Relaxed crystal structures

CsLa2CuTeSe3 (Cmcm), relaxed in r2SCAN:
{"group": "Cmcm", "cell": {"a": 4.431, "b": 15.575, "c": 14.926}, "sites": [["Cs", "4c", 0, 0.0995, 0.25], ["La", "8f", 0, 0.3571, 0.0638], ["Cu", "4c", 0, 0.8305, 0.25], ["Te", "4a", 0, 0, 0], ["Se", "4c", 0, 0.4132, 0.25], ["Se", "8f", 0, 0.2606, 0.6138]]}

RbAc2CuSe4 (Cmcm), relaxed in r2SCAN:
{"group": "Cmcm", "cell": {"a": 4.426, "b": 15.248, "c": 15.128}, "sites": [["Rb", "4c", 0, 0.1051, 0.25], ["Ac", "8f", 0, 0.3649, 0.0611], ["Cu", "4c", 0, 0.8362, 0.25], ["Se", "4a", 0, 0, 0], ["Se", "4c", 0, 0.4253, 0.25], ["Se", "8f", 0, 0.2625, 0.6188]]}

CsAc2CuTeSe3 (Cmcm), relaxed in r2SCAN:
{"group": "Cmcm", "cell": {"a": 4.556, "b": 15.949, "c": 15.284}, "sites": [["Cs", "4c", 0, 0.0981, 0.25], ["Ac", "8f", 0, 0.3571, 0.0634], ["Cu", "4c", 0, 0.829, 0.25], ["Te", "4a", 0, 0, 0], ["Se", "4c", 0, 0.4127, 0.25], ["Se", "8f", 0, 0.2613, 0.6169]]}

RbAc2CuTeSe3 (R3m), relaxed in r2SCAN:
{"group": "R3m", "cell": {"a": 4.571, "c": 44.343}, "sites": [["Rb", "3a", 0, 0, 0.1267], ["Ac", "3a", 0, 0, 0.7039], ["Ac", "3a", 0, 0, 0.5521], ["Cu", "3a", 0, 0, 0.9472], ["Te", "3a", 0, 0, 0.2654], ["Se", "3a", 0, 0, 0.0015], ["Se", "3a", 0, 0, 0.4098], ["Se", "3a", 0, 0, 0.8485]]}
